Relaxed crystal structures

LiScSe2 (I41/amd), relaxed in r2SCAN+rVV10:
{"group": "I4_1/amd", "origin": 1, "cell": {"a": 5.402, "c": 11.064}, "sites": [["Sc", "4a", 0, 0, 0], ["Li", "4b", 0, 0, 0.5], ["Se", "8e", 0, 0, 0.2422]]}

LiScSe2 (Fd-3m), relaxed in r2SCAN+rVV10:
{"group": "Fd-3m", "origin": 2, "cell": {"a": 10.907}, "sites": [["Li", "16c", 0, 0, 0], ["Sc", "16d", 0.5, 0.5, 0.5], ["Se", "32e", 0.2521, 0.2521, 0.2521]]}

LiLaTe2 (P21/c), relaxed in r2SCAN+rVV10:
{"group": "P2_1/c", "cell": {"a": 7.653, "b": 8.204, "c": 7.748, "beta": 100.65}, "sites": [["La", "4e", 0.3038, 0.0549, 0.1915], ["Li", "4e", 0.1026, 0.6541, 0.073], ["Te", "4e", 0.0826, 0.3837, 0.2797], ["Te", "4e", 0.5741, 0.269, 0.0066]]}

LiScTe2 (P3m1), relaxed in r2SCAN+rVV10:
{"group": "P3m1", "cell": {"a": 4.194, "c": 7.38}, "sites": [["Sc", "1a", 0, 0, 0], ["Te", "1b", "1/3", "2/3", 0.2136], ["Te", "1c", "2/3", "1/3", 0.7631], ["Li", "1b", "1/3", "2/3", 0.5806]]}
